Relaxed point defects in CsGaSe2 (C2/c)

Each is one defect in a periodic cell, named by the atoms that it adds and removes. Nearby atoms may have rearranged, and its site needn't be the most stable one. Unless it was free, the lattice is the bulk crystal's, which may come from another functional.

One Se vacancy (Cs16Ga16Se31, charge +2), loosely relaxed in r2SCAN+rVV10:
63
Lattice="0 -11.0189 0 -11.0191 0 0.0047 2.7534 0 -16.5959" pbc="T T T"
Se -3.444 -8.94 -15.21
Se -0.61 -6.305 -15.204
Se 2.245 -3.633 -15.181
Se -6.208 -0.718 -15.159
Cs 2.1 -8.99 -15.005
Cs -6.102 -6.281 -14.968
Cs -3.497 -3.41 -15.004
Cs -0.738 -0.601 -14.938
Ga 0.406 -4.535 -14.098
Ga -4.835 -10.288 -13.731
Ga -2.112 -7.6 -13.696
Ga -7.586 -2.055 -13.7
Se -6.09 -3.503 -12.452
Se 2.052 -0.608 -12.451
Se -6.337 -8.899 -12.449
Se -0.549 -8.911 -12.447
Se -3.45 -6.067 -12.442
Se -0.796 -3.489 -12.444
Se -3.445 -0.741 -12.448
Ga -2.06 -10.289 -11.159
Ga -4.778 -7.603 -11.183
Ga 0.685 -2.05 -11.175
Ga -7.292 -4.532 -10.782
Cs -6.156 -0.605 -9.96
Cs -8.992 -8.988 -9.888
Cs -0.771 -6.273 -9.935
Cs -3.397 -3.407 -9.884
Se -3.441 -8.941 -9.672
Se -6.283 -6.312 -9.679
Se -9.121 -3.609 -9.696
Se -0.695 -0.714 -9.719
Se 0.696 -7.568 -6.952
Se -4.851 -2.079 -6.959
Se -7.579 -10.334 -6.903
Se -2.063 -4.819 -6.905
Cs -2.069 -10.333 -6.552
Cs -4.819 -7.583 -6.569
Cs 0.699 -2.059 -6.587
Cs -7.588 -4.828 -6.497
Ga -0.667 -6.216 -5.454
Ga -3.469 -3.425 -5.462
Ga -8.972 -8.938 -5.45
Ga -6.191 -0.714 -5.448
Se -2.15 -7.57 -4.155
Se -1.986 -2.072 -4.161
Se -10.325 -10.414 -4.142
Se -4.836 -10.259 -4.142
Se -7.497 -7.591 -4.135
Se -4.814 -4.903 -4.146
Se 0.678 -4.735 -4.146
Se -7.664 -2.055 -4.125
Ga -0.672 -8.933 -2.858
Ga -8.98 -6.222 -2.851
Ga -3.463 -0.716 -2.855
Ga -6.176 -3.423 -2.847
Cs -2.06 -4.828 -1.787
Cs -7.581 -10.336 -1.726
Cs -4.827 -7.577 -1.725
Cs -10.345 -2.055 -1.708
Se -2.068 -10.331 -1.407
Se -7.584 -4.817 -1.404
Se -10.346 -7.568 -1.348
Se -4.799 -2.084 -1.341

One Se vacancy (Cs16Ga16Se31, charge -2), relaxed in r2SCAN+rVV10:
63
Lattice="0 -11.0189 0 -11.0191 0 0.0047 2.7534 0 -16.5959" pbc="T T T"
Se 2.084 -3.287 -15.375
Se -3.509 -8.966 -15.259
Se -0.896 -6.186 -15.347
Se -6.241 -0.596 -15.177
Cs 1.976 -8.841 -14.863
Cs -6.331 -6.115 -14.807
Cs -3.434 -3.461 -14.802
Cs -0.617 -0.795 -14.813
Ga -2.124 -7.554 -13.848
Ga -7.614 -2.092 -13.773
Ga -4.848 -10.265 -13.732
Ga 1.094 -5.168 -13.692
Se -0.608 -8.888 -12.497
Se -3.477 -6.143 -12.452
Se -0.614 -3.541 -12.48
Se -6.289 -8.871 -12.391
Se -6.263 -3.527 -12.443
Se -3.442 -0.709 -12.444
Se 2.045 -0.585 -12.438
Ga -7.959 -5.213 -11.256
Ga -2.044 -10.271 -11.14
Ga 0.723 -2.134 -11.114
Ga -4.794 -7.551 -11.02
Cs -0.592 -6.128 -10.093
Cs -3.453 -3.451 -10.099
Cs -6.292 -0.814 -10.073
Cs -8.874 -8.832 -10.016
Se -0.67 -0.639 -9.704
Se -3.372 -8.946 -9.616
Se -6.012 -6.163 -9.523
Se -8.961 -3.366 -9.538
Se 0.673 -7.573 -6.961
Se -4.793 -2.056 -6.968
Se -7.572 -10.324 -6.901
Se -2.066 -4.815 -6.907
Cs 0.655 -2.045 -6.652
Cs -2.06 -10.337 -6.591
Cs -4.787 -7.595 -6.614
Cs -7.558 -4.811 -6.649
Ga -8.974 -8.924 -5.467
Ga -0.668 -6.199 -5.459
Ga -3.459 -3.425 -5.458
Ga -6.166 -0.714 -5.474
Se -7.654 -2.059 -4.165
Se -10.317 -10.403 -4.143
Se -4.833 -10.256 -4.139
Se -7.503 -7.575 -4.147
Se -2.14 -7.545 -4.127
Se -4.806 -4.9 -4.137
Se 0.674 -4.723 -4.139
Se -1.988 -2.087 -4.118
Ga -0.665 -8.925 -2.84
Ga -8.98 -6.205 -2.841
Ga -6.182 -3.421 -2.844
Ga -3.475 -0.717 -2.829
Cs -7.586 -10.333 -1.682
Cs -4.851 -7.6 -1.674
Cs -10.281 -2.03 -1.671
Cs -2.091 -4.806 -1.606
Se -2.064 -10.328 -1.406
Se -7.574 -4.819 -1.4
Se -10.321 -7.575 -1.337
Se -4.851 -2.054 -1.332

One Se vacancy (Cs16Ga16Se31, charge +1, atomic moments summing to 0.5 μB), relaxed in r2SCAN+rVV10:
63
Lattice="0 -11.0189 0 -11.0191 0 0.0047 2.7534 0 -16.5959" pbc="T T T"
Se -3.377 -8.919 -15.221
Se 2.17 -3.486 -15.204
Se -6.158 -0.691 -15.221
Se -0.46 -6.282 -15.052
Cs 2.091 -9.024 -14.985
Cs -6.15 -6.233 -14.953
Cs -3.416 -3.459 -14.965
Cs -0.697 -0.674 -14.902
Ga -4.79 -10.286 -13.78
Ga -2.039 -7.584 -13.682
Ga 0.807 -4.734 -13.677
Ga -7.546 -2.031 -13.744
Se -6.325 -8.93 -12.524
Se -6.121 -3.492 -12.479
Se -3.439 -0.754 -12.464
Se 2.048 -0.608 -12.454
Se -0.566 -8.959 -12.396
Se -3.461 -6.094 -12.45
Se -0.76 -3.474 -12.424
Ga -4.855 -7.593 -11.2
Ga -7.682 -4.729 -11.197
Ga -2.107 -10.293 -11.119
Ga 0.656 -2.037 -11.132
Cs -6.189 -0.674 -9.998
Cs -8.989 -9.023 -9.909
Cs -0.745 -6.246 -9.947
Cs -3.461 -3.435 -9.932
Se -6.433 -6.292 -9.828
Se -3.515 -8.931 -9.663
Se -9.059 -3.496 -9.674
Se -0.74 -0.689 -9.667
Se -7.578 -10.331 -6.895
Se 0.692 -7.568 -6.942
Se -2.074 -4.819 -6.9
Se -4.83 -2.063 -6.948
Cs -2.085 -10.314 -6.556
Cs -4.855 -7.557 -6.63
Cs -7.584 -4.813 -6.558
Cs 0.677 -2.057 -6.593
Ga -0.674 -6.212 -5.45
Ga -3.468 -3.421 -5.452
Ga -8.969 -8.933 -5.444
Ga -6.18 -0.702 -5.447
Se -10.317 -10.411 -4.135
Se -4.838 -10.236 -4.138
Se -7.487 -7.588 -4.13
Se -2.16 -7.556 -4.145
Se -4.807 -4.905 -4.138
Se 0.671 -4.729 -4.14
Se -1.985 -2.079 -4.14
Se -7.663 -2.045 -4.136
Ga -0.675 -8.928 -2.86
Ga -8.979 -6.218 -2.852
Ga -6.176 -3.417 -2.854
Ga -3.471 -0.708 -2.856
Cs -7.563 -10.315 -1.718
Cs -4.786 -7.553 -1.667
Cs -2.068 -4.814 -1.714
Cs -10.32 -2.054 -1.698
Se -2.069 -10.331 -1.413
Se -10.342 -7.569 -1.352
Se -7.574 -4.819 -1.411
Se -4.821 -2.062 -1.349

One Se vacancy (Cs16Ga16Se31, charge -1, atomic moments summing to 0.6 μB), relaxed in r2SCAN+rVV10:
63
Lattice="0 -11.0189 0 -11.0191 0 0.0047 2.7534 0 -16.5959" pbc="T T T"
Se 2.099 -3.41 -15.26
Se -3.448 -8.943 -15.241
Se -0.66 -6.221 -15.174
Se -6.213 -0.632 -15.197
Cs 2.019 -8.907 -14.883
Cs -6.261 -6.156 -14.836
Cs -3.413 -3.465 -14.847
Cs -0.633 -0.773 -14.83
Ga -4.827 -10.271 -13.756
Ga -2.071 -7.562 -13.78
Ga -7.582 -2.081 -13.763
Ga 1.067 -5.012 -13.522
Se -6.313 -8.903 -12.452
Se -0.671 -3.508 -12.463
Se -0.588 -8.921 -12.446
Se -3.469 -6.128 -12.45
Se -6.183 -3.492 -12.449
Se -3.443 -0.719 -12.449
Se 2.051 -0.594 -12.446
Ga -7.936 -5.005 -11.409
Ga -2.072 -10.275 -11.125
Ga -4.847 -7.559 -11.098
Ga 0.699 -2.103 -11.119
Cs -0.644 -6.166 -10.059
Cs -3.466 -3.45 -10.052
Cs -6.264 -0.774 -10.058
Cs -8.918 -8.9 -10.005
Se -6.258 -6.197 -9.711
Se -0.695 -0.655 -9.688
Se -3.447 -8.933 -9.639
Se -8.966 -3.441 -9.631
Se 0.683 -7.571 -6.955
Se -4.808 -2.057 -6.959
Se -7.576 -10.327 -6.891
Se -2.073 -4.816 -6.898
Cs -4.842 -7.555 -6.671
Cs 0.668 -2.059 -6.657
Cs -2.076 -10.321 -6.584
Cs -7.574 -4.811 -6.632
Ga -8.975 -8.928 -5.451
Ga -0.673 -6.21 -5.454
Ga -6.168 -0.706 -5.456
Ga -3.467 -3.42 -5.45
Se -7.661 -2.053 -4.154
Se -10.318 -10.417 -4.139
Se -4.832 -10.233 -4.14
Se -7.49 -7.578 -4.143
Se -2.157 -7.55 -4.133
Se -4.808 -4.908 -4.138
Se 0.672 -4.729 -4.14
Se -1.982 -2.081 -4.128
Ga -0.667 -8.926 -2.853
Ga -6.176 -3.417 -2.853
Ga -8.978 -6.215 -2.846
Ga -3.477 -0.712 -2.846
Cs -7.571 -10.322 -1.69
Cs -4.801 -7.561 -1.621
Cs -2.075 -4.811 -1.627
Cs -10.305 -2.052 -1.647
Se -2.065 -10.331 -1.416
Se -7.571 -4.818 -1.409
Se -10.331 -7.573 -1.342
Se -4.839 -2.055 -1.339

One Cs vacancy (Cs15Ga16Se32, charge -1), relaxed in r2SCAN+rVV10:
63
Lattice="0 -11.0189 0 -11.0191 0 0.0047 2.7534 0 -16.5959" pbc="T T T"
Se -3.444 -8.957 -15.266
Se 2.064 -3.447 -15.271
Se -0.666 -6.229 -15.2
Se -6.229 -0.669 -15.196
Cs 2.06 -8.959 -14.879
Cs -6.175 -6.178 -14.875
Cs -3.449 -3.449 -14.9
Cs -0.705 -0.704 -14.878
Ga 0.738 -4.826 -13.751
Ga -4.833 -10.275 -13.748
Ga -2.065 -7.631 -13.745
Ga -7.635 -2.064 -13.743
Se -0.591 -9.013 -12.472
Se -6.3 -8.892 -12.468
Se -8.895 -6.298 -12.473
Se -3.41 -6.123 -12.458
Se -0.766 -3.478 -12.465
Se -6.121 -3.404 -12.458
Se -3.484 -0.759 -12.462
Se 2.005 -0.586 -12.475
Ga -2.092 -10.33 -11.154
Ga -7.576 -4.798 -11.157
Ga 0.693 -2.093 -11.159
Ga -4.801 -7.573 -11.149
Cs -0.491 -6.396 -10.034
Cs -3.442 -3.447 -9.995
Cs -6.404 -0.486 -10.021
Se -3.446 -8.955 -9.661
Se -6.142 -6.135 -9.706
Se -8.952 -3.45 -9.659
Se -0.747 -0.752 -9.717
Se -4.834 -2.046 -6.955
Se -7.587 -10.317 -6.874
Se 0.705 -7.595 -6.923
Se -2.055 -4.83 -6.895
Cs -4.852 -7.596 -6.66
Cs 0.707 -2.039 -6.66
Cs -2.047 -10.31 -6.601
Cs -7.598 -4.844 -6.605
Ga -0.651 -6.231 -5.454
Ga -3.467 -3.42 -5.477
Ga -6.197 -0.692 -5.452
Ga -8.966 -8.937 -5.425
Se -4.805 -4.91 -4.151
Se -10.319 -10.417 -4.107
Se -4.829 -10.246 -4.13
Se -7.489 -7.59 -4.096
Se -2.154 -7.559 -4.132
Se 0.666 -4.726 -4.124
Se -7.665 -2.061 -4.137
Se -1.979 -2.084 -4.147
Ga -6.177 -3.43 -2.858
Ga -3.462 -0.716 -2.851
Ga -0.679 -8.934 -2.837
Ga -8.981 -6.209 -2.833
Cs -7.577 -10.337 -1.696
Cs -4.812 -7.568 -1.658
Cs -2.075 -4.823 -1.706
Cs -10.325 -2.061 -1.657
Se -2.071 -10.341 -1.394
Se -7.566 -4.816 -1.397
Se -4.817 -2.08 -1.354
Se -10.341 -7.57 -1.338

One Ga vacancy (Cs16Ga15Se32, charge -3), loosely relaxed in r2SCAN+rVV10:
63
Lattice="0 -11.0189 0 -11.0191 0 0.0047 2.7534 0 -16.5959" pbc="T T T"
Se -3.415 -8.975 -15.236
Se -0.695 -6.2 -15.18
Se 2.042 -3.418 -15.239
Se -6.204 -0.692 -15.178
Cs -6.183 -6.184 -15.099
Cs -3.399 -3.4 -14.955
Cs 2.002 -9.014 -14.947
Cs -0.669 -0.669 -14.919
Ga -4.804 -10.309 -13.751
Ga 0.709 -4.805 -13.751
Ga -2.085 -7.595 -13.74
Ga -7.597 -2.087 -13.74
Se -6.286 -8.926 -12.471
Se -8.932 -6.293 -12.467
Se -3.472 -6.115 -12.46
Se -6.119 -3.478 -12.461
Se -0.614 -8.961 -12.416
Se -0.77 -3.436 -12.438
Se -3.435 -0.773 -12.443
Se 2.053 -0.615 -12.423
Ga -2.099 -10.315 -11.116
Ga -4.816 -7.588 -11.136
Ga -7.598 -4.819 -11.137
Ga 0.71 -2.101 -11.112
Cs -0.695 -6.193 -9.976
Cs -6.198 -0.702 -10
Cs -8.941 -8.951 -9.921
Cs -3.463 -3.452 -9.948
Se -6.208 -6.202 -9.682
Se -0.7 -0.701 -9.681
Se -3.468 -8.957 -9.633
Se -8.945 -3.467 -9.624
Se -7.649 -10.45 -6.987
Se 0.612 -7.651 -7.012
Se -2.183 -4.89 -6.985
Se -4.798 -2.039 -6.978
Cs -2.052 -10.31 -6.506
Cs -4.848 -7.578 -6.539
Cs 0.678 -2.1 -6.544
Cs -7.642 -4.884 -6.389
Ga -3.442 -3.432 -5.485
Ga -6.191 -0.685 -5.486
Ga -8.919 -8.9 -5.444
Ga -0.637 -6.17 -5.444
Se 0.676 -4.728 -4.251
Se 0.671 -10.402 -4.175
Se -4.848 -10.236 -4.159
Se -7.483 -7.585 -4.245
Se -2.139 -7.596 -4.171
Se -1.977 -2.091 -4.152
Se -4.787 -4.832 -4.112
Se -7.587 -2.033 -4.114
Ga -3.455 -0.692 -2.881
Ga -0.611 -8.878 -2.77
Ga -6.166 -3.41 -2.692
Cs -7.729 -10.137 -1.8
Cs -4.987 -7.438 -1.79
Cs -1.869 -4.976 -1.801
Cs -10.2 -2.222 -1.788
Se -2.086 -10.347 -1.437
Se -7.464 -4.7 -1.261
Se -4.751 -1.984 -1.321
Se -10.424 -7.674 -1.187

One Ga vacancy (Cs16Ga15Se32, charge -2, atomic moments summing to 0.6 μB), relaxed in r2SCAN+rVV10:
63
Lattice="0 -11.0189 0 -11.0191 0 0.0047 2.7534 0 -16.5959" pbc="T T T"
Se -3.41 -8.984 -15.246
Se -0.69 -6.207 -15.186
Se 2.049 -3.422 -15.249
Se -6.194 -0.696 -15.183
Cs -6.189 -6.189 -15.069
Cs -3.419 -3.413 -14.955
Cs 2.009 -9.005 -14.921
Cs -0.683 -0.678 -14.905
Ga -4.793 -10.315 -13.753
Ga 0.711 -4.803 -13.759
Ga -2.087 -7.6 -13.746
Ga -7.593 -2.089 -13.747
Se -6.28 -8.931 -12.478
Se -8.931 -6.284 -12.466
Se -3.473 -6.114 -12.471
Se -6.117 -3.467 -12.453
Se -0.771 -3.433 -12.451
Se -0.621 -8.962 -12.41
Se -3.436 -0.769 -12.423
Se 2.06 -0.615 -12.43
Ga -2.103 -10.306 -11.096
Ga -4.805 -7.597 -11.149
Ga -7.597 -4.81 -11.14
Ga 0.701 -2.089 -11.127
Cs -8.93 -8.962 -9.972
Cs -0.707 -6.183 -10.027
Cs -6.197 -0.685 -9.997
Cs -3.443 -3.455 -9.949
Se -6.198 -6.208 -9.696
Se -0.694 -0.703 -9.671
Se -3.475 -8.942 -9.612
Se -8.958 -3.454 -9.634
Se 0.504 -7.755 -7.115
Se -4.758 -2 -6.95
Se -7.591 -10.348 -6.913
Se -2.088 -4.837 -6.912
Cs -7.42 -4.663 -6.596
Cs -2.088 -10.346 -6.521
Cs -4.939 -7.588 -6.483
Cs 0.673 -2.183 -6.489
Ga -9.045 -8.891 -5.504
Ga -0.636 -6.297 -5.503
Ga -3.424 -3.413 -5.442
Ga -6.169 -0.668 -5.442
Se -7.872 -7.266 -4.282
Se -10.027 -5.116 -4.288
Se 0.662 -10.42 -4.176
Se -2.159 -7.61 -4.167
Se -4.842 -10.216 -4.11
Se -4.78 -4.837 -4.112
Se -1.954 -2.088 -4.108
Se -7.597 -2.024 -4.118
Ga -0.625 -8.897 -2.759
Ga -3.449 -0.692 -2.814
Ga -6.175 -3.413 -2.705
Cs -7.758 -10.088 -1.792
Cs -5.024 -7.404 -1.756
Cs -1.818 -5.007 -1.793
Cs -10.166 -2.256 -1.758
Se -2.083 -10.346 -1.409
Se -7.481 -4.715 -1.294
Se -4.77 -2.002 -1.319
Se -10.438 -7.691 -1.18

One interstitial Se atom (Cs16Ga16Se33, charge -2), loosely relaxed in r2SCAN+rVV10:
65
Lattice="0 -11.0189 0 -11.0191 0 0.0047 2.7534 0 -16.5959" pbc="T T T"
Se -0.574 -8.743 -16.11
Se -3.961 -8.836 -15.263
Se 2.089 -3.39 -15.187
Se -1.052 -5.464 -15.149
Se -6.224 -0.732 -15.103
Cs 2.415 -9.082 -14.848
Cs -6.244 -6.13 -14.799
Cs -3.616 -3.256 -14.825
Cs -0.635 -0.854 -14.843
Ga -1.844 -7.803 -14.307
Ga -4.929 -10.242 -13.651
Ga 0.612 -4.643 -13.711
Ga -7.603 -2.09 -13.662
Se -3.343 -6.238 -12.587
Se -0.591 -8.975 -12.469
Se 1.986 -6.218 -12.473
Se -6.143 -3.467 -12.357
Se -3.459 -0.675 -12.399
Se -0.767 -3.316 -12.26
Se -8.928 -0.603 -12.332
Se -6.343 -8.937 -12.208
Ga -4.712 -7.524 -11.167
Ga -2.057 -10.217 -11.113
Ga -7.644 -4.83 -11.089
Ga 0.718 -2.018 -10.981
Cs -0.749 -6.255 -10.115
Cs -9.015 -8.936 -9.981
Cs -3.478 -3.537 -10.042
Cs -6.149 -0.691 -9.99
Se -6.196 -6.187 -9.668
Se -3.425 -8.907 -9.576
Se -0.696 -0.604 -9.584
Se -8.925 -3.442 -9.544
Se -7.483 -10.317 -6.955
Se 0.67 -7.593 -6.995
Se -2.083 -4.918 -6.964
Se -4.772 -2.072 -6.989
Cs -4.808 -7.591 -6.625
Cs -7.562 -4.835 -6.59
Cs 0.682 -2.097 -6.632
Cs -2.055 -10.347 -6.542
Ga -8.944 -8.956 -5.542
Ga -0.706 -6.286 -5.471
Ga -3.437 -3.483 -5.523
Ga -6.107 -0.695 -5.48
Se -10.224 -10.447 -4.221
Se -7.498 -7.589 -4.224
Se -4.813 -4.916 -4.198
Se 0.649 -4.785 -4.189
Se -1.955 -2.205 -4.19
Se -7.619 -2.056 -4.215
Se -4.766 -10.273 -4.112
Se -2.137 -7.638 -4.105
Ga -0.602 -9.029 -2.874
Ga -8.977 -6.243 -2.89
Ga -6.158 -3.42 -2.885
Ga -3.379 -0.79 -2.873
Cs -7.483 -10.418 -1.708
Cs -5.17 -7.293 -1.707
Cs -10.244 -2.177 -1.69
Cs -2.023 -5.051 -1.575
Se -1.707 -10.697 -1.538
Se -7.656 -4.745 -1.453
Se -10.256 -7.642 -1.391
Se -4.782 -2.118 -1.385

One interstitial Se atom (Cs16Ga16Se33, charge -1, atomic moments summing to 0.6 μB), loosely relaxed in r2SCAN+rVV10:
65
Lattice="0 -11.0189 0 -11.0191 0 0.0047 2.7534 0 -16.5959" pbc="T T T"
Se -0.279 -8.114 -16.012
Se -3.613 -9.044 -15.255
Se 2.1 -3.362 -15.206
Se -1.038 -5.499 -15.097
Se -6.124 -0.775 -15.124
Cs -6.159 -6.207 -14.857
Cs -3.581 -3.26 -14.855
Cs -0.695 -0.585 -14.893
Cs -8.473 -9.219 -14.844
Ga -1.884 -7.738 -14.07
Ga -4.823 -10.319 -13.653
Ga 0.697 -4.628 -13.7
Ga -7.555 -2.097 -13.678
Se -3.354 -6.239 -12.591
Se 2.037 -6.252 -12.53
Se -0.549 -8.978 -12.447
Se -6.109 -3.503 -12.393
Se -0.752 -3.281 -12.355
Se -8.895 -0.61 -12.361
Se -6.256 -8.959 -12.291
Se -3.409 -0.737 -12.341
Ga -2.037 -10.236 -11.088
Ga -4.696 -7.555 -11.149
Ga -7.621 -4.85 -11.127
Ga 0.735 -2.019 -11.026
Cs -0.696 -6.208 -10.115
Cs -8.946 -8.916 -9.982
Cs -3.451 -3.531 -10.025
Cs -6.165 -0.712 -9.989
Se -6.178 -6.208 -9.697
Se -3.387 -8.894 -9.576
Se -8.938 -3.478 -9.599
Se -0.642 -0.598 -9.601
Se 0.604 -7.62 -7.008
Se -4.815 -2.09 -6.984
Se -7.579 -10.36 -6.938
Se -2.109 -4.9 -6.94
Cs -2.095 -10.37 -6.556
Cs -4.836 -7.608 -6.63
Cs -7.59 -4.847 -6.594
Cs 0.657 -2.111 -6.635
Ga -9.039 -8.984 -5.535
Ga -0.731 -6.287 -5.468
Ga -3.468 -3.474 -5.498
Ga -6.173 -0.725 -5.484
Se -7.566 -7.616 -4.253
Se -10.32 -10.469 -4.18
Se -4.833 -4.92 -4.176
Se 0.619 -4.793 -4.175
Se -1.987 -2.185 -4.158
Se -7.668 -2.077 -4.19
Se -4.834 -10.29 -4.131
Se -2.187 -7.622 -4.108
Ga -0.666 -8.999 -2.86
Ga -9 -6.251 -2.891
Ga -6.197 -3.438 -2.871
Ga -3.454 -0.794 -2.874
Cs -5.181 -7.433 -1.803
Cs -7.589 -10.418 -1.738
Cs -10.351 -2.132 -1.686
Cs -2.06 -5.054 -1.571
Se -1.933 -10.539 -1.473
Se -10.285 -7.644 -1.382
Se -7.664 -4.786 -1.436
Se -4.834 -2.117 -1.367

One interstitial Cs atom (Cs17Ga16Se32, charge +1), relaxed in r2SCAN+rVV10:
65
Lattice="0 -11.0189 0 -11.0191 0 0.0047 2.7534 0 -16.5959" pbc="T T T"
Se -3.445 -9.002 -15.17
Se 2.087 -3.48 -15.167
Se -0.58 -6.336 -15.08
Se -6.672 -0.266 -14.964
Cs 1.936 -8.836 -14.818
Cs -6.168 -6.255 -14.804
Cs -0.611 -0.749 -14.812
Cs -2.99 -3.953 -14.631
Ga -4.872 -10.261 -13.633
Ga -2.044 -7.71 -13.636
Ga 0.784 -4.863 -13.637
Ga -7.674 -2.064 -13.624
Se -6.064 -3.437 -12.49
Se -3.474 -0.845 -12.518
Se -0.594 -9.082 -12.339
Se -6.306 -8.905 -12.305
Se -8.853 -6.305 -12.332
Se -3.395 -6.244 -12.295
Se -0.679 -3.504 -12.306
Se 1.998 -0.616 -12.3
Ga -2.122 -10.441 -11.101
Ga -7.493 -4.785 -11.083
Ga -4.797 -7.654 -10.973
Ga 0.742 -2.12 -10.97
Cs -6.176 -0.731 -9.966
Cs -0.643 -6.259 -9.946
Cs -3.441 -3.467 -9.9
Cs -8.933 -9.002 -9.849
Se -3.451 -9.097 -9.569
Se -6.12 -6.147 -9.589
Se -0.772 -0.796 -9.597
Se -8.848 -3.468 -9.549
Se 0.713 -7.565 -6.916
Se -1.989 -4.819 -6.922
Se -4.884 -2.098 -6.865
Se -7.575 -10.428 -6.797
Cs -4.832 -7.682 -6.62
Cs 0.771 -2.061 -6.577
Cs -2.061 -10.344 -6.527
Cs -7.531 -4.788 -6.5
Ga -3.421 -3.466 -5.495
Ga -8.959 -8.938 -5.449
Ga -0.63 -6.187 -5.43
Ga -6.191 -0.766 -5.306
Se -2.126 -7.572 -4.169
Se -7.472 -7.54 -4.199
Se -4.682 -5.04 -4.206
Se -1.956 -2.066 -4.231
Se -10.305 -10.403 -4.102
Se -10.304 -4.698 -4.089
Se -4.873 -10.29 -3.99
Se -7.568 -2.106 -3.836
Ga -0.673 -8.914 -2.839
Ga -8.951 -6.219 -2.849
Ga -5.967 -3.616 -2.843
Ga -3.388 -0.736 -2.839
Cs -7.778 -9.819 -1.72
Cs -1.948 -4.977 -1.691
Cs -10.736 -1.913 -1.662
Cs -4.676 -7.635 -1.612
Se -2.078 -10.284 -1.368
Se -7.347 -5.081 -1.378
Se -4.403 -2.384 -1.352
Se -10.371 -7.509 -1.33
Cs -7.445 -1.942 -0.185

One interstitial Ga atom (Cs16Ga17Se32, charge +3), loosely relaxed in r2SCAN+rVV10:
65
Lattice="0 -11.0189 0 -11.0191 0 0.0047 2.7534 0 -16.5959" pbc="T T T"
Ga -0.89 -8.906 -15.686
Se -3.331 -8.892 -15.31
Se -0.629 -6.427 -15.311
Se 2.326 -3.708 -15.263
Se -6.005 -0.901 -15.228
Cs -8.409 -9.199 -14.962
Cs -3.412 -3.607 -14.968
Cs -0.365 -1.345 -14.992
Cs -6.068 -6.239 -14.851
Ga -4.655 -10.566 -13.762
Ga 0.999 -4.983 -13.72
Ga -7.439 -2.238 -13.736
Ga -2.108 -7.463 -13.616
Se -0.47 -9.146 -13.003
Se -3.188 -0.975 -12.615
Se -6.024 -9.066 -12.535
Se -0.621 -3.707 -12.524
Se -8.86 -0.736 -12.538
Se -8.784 -6.517 -12.443
Se -3.4 -6.048 -12.362
Se -5.984 -3.549 -12.381
Ga -1.884 -10.487 -11.344
Ga 0.844 -2.253 -11.232
Ga -4.657 -7.702 -11.124
Ga -7.475 -4.95 -11.132
Cs -8.984 -9.035 -9.971
Cs -6.151 -0.669 -10
Cs -0.608 -6.161 -9.942
Cs -3.381 -3.379 -9.877
Se -0.531 -0.774 -9.859
Se -3.084 -9.019 -9.842
Se -6.109 -6.383 -9.705
Se -8.858 -3.563 -9.692
Se 0.495 -7.571 -6.905
Se -4.842 -1.865 -6.904
Se -7.744 -10.247 -6.84
Se -2.149 -4.647 -6.821
Cs -4.847 -7.555 -6.652
Cs -7.616 -4.785 -6.593
Cs 0.596 -1.975 -6.628
Cs -2.131 -10.281 -6.537
Ga -9.167 -8.882 -5.389
Ga -0.783 -6.107 -5.44
Ga -3.527 -3.218 -5.38
Ga -6.298 -0.588 -5.434
Se -7.654 -7.498 -4.175
Se -4.911 -4.738 -4.179
Se 0.576 -4.623 -4.163
Se -7.787 -1.954 -4.165
Se -4.976 -10.094 -4.081
Se -2.305 -7.427 -4.088
Se 0.471 -10.299 -3.953
Se -2.108 -1.842 -3.944
Ga -9.062 -6.08 -2.872
Ga -6.332 -3.332 -2.875
Ga -0.709 -8.581 -2.81
Ga -3.8 -0.637 -2.77
Cs -5.126 -7.262 -1.903
Cs -7.697 -10.211 -1.73
Cs -2.189 -4.7 -1.742
Cs -10.343 -2.057 -1.653
Se -7.695 -4.71 -1.409
Se -10.429 -7.336 -1.269
Se -5.078 -1.966 -1.281
Se -2.532 -9.91 -0.998

One interstitial Ga atom (Cs16Ga17Se32, charge +1), relaxed in r2SCAN+rVV10:
65
Lattice="0 -11.0189 0 -11.0191 0 0.0047 2.7534 0 -16.5959" pbc="T T T"
Ga -0.848 -8.9 -15.504
Se -3.569 -8.732 -15.182
Se -0.833 -6.11 -15.15
Se 2.177 -3.553 -15.241
Se -6.103 -0.776 -15.184
Cs 2.471 -9.156 -14.994
Cs -3.517 -3.444 -14.966
Cs -0.444 -1.152 -14.981
Cs -6.221 -6.131 -14.9
Ga -4.774 -10.353 -13.718
Ga 0.786 -4.848 -13.713
Ga -7.542 -2.135 -13.715
Ga -2.255 -7.369 -13.555
Se -0.647 -8.889 -12.582
Se -8.909 -6.375 -12.461
Se -3.311 -0.791 -12.549
Se 2.07 -0.641 -12.479
Se -6.231 -8.979 -12.411
Se -6.088 -3.475 -12.38
Se -0.745 -3.523 -12.436
Se -3.588 -5.961 -12.283
Ga -2.039 -10.316 -11.194
Ga 0.724 -2.121 -11.151
Ga -7.603 -4.851 -11.126
Ga -4.822 -7.613 -11.044
Cs -8.976 -8.992 -9.973
Cs -0.672 -6.202 -9.982
Cs -6.188 -0.704 -10.012
Cs -3.37 -3.329 -9.903
Se -3.368 -8.974 -9.666
Se -0.634 -0.653 -9.745
Se -6.27 -6.261 -9.646
Se -8.962 -3.478 -9.648
Se 0.664 -7.575 -6.973
Se -4.825 -2.026 -6.959
Se -7.579 -10.312 -6.932
Se -2.075 -4.808 -6.925
Cs -2.062 -10.324 -6.566
Cs -4.815 -7.578 -6.638
Cs -7.592 -4.797 -6.571
Cs 0.689 -2.049 -6.644
Ga -8.987 -8.932 -5.489
Ga -0.686 -6.206 -5.48
Ga -3.46 -3.398 -5.487
Ga -6.195 -0.675 -5.471
Se -10.307 -10.41 -4.152
Se -7.519 -7.575 -4.179
Se -2.162 -7.551 -4.158
Se -4.817 -4.869 -4.183
Se 0.659 -4.72 -4.173
Se -1.979 -2.08 -4.152
Se -7.673 -2.028 -4.162
Se -4.842 -10.227 -4.148
Ga -0.658 -8.916 -2.89
Ga -8.985 -6.196 -2.882
Ga -6.2 -3.409 -2.88
Ga -3.473 -0.711 -2.884
Cs -4.927 -7.452 -1.85
Cs -7.566 -10.314 -1.727
Cs -2.07 -4.829 -1.74
Cs -10.315 -2.069 -1.701
Se -2.037 -10.348 -1.461
Se -10.339 -7.545 -1.377
Se -7.597 -4.8 -1.424
Se -4.846 -2.053 -1.38
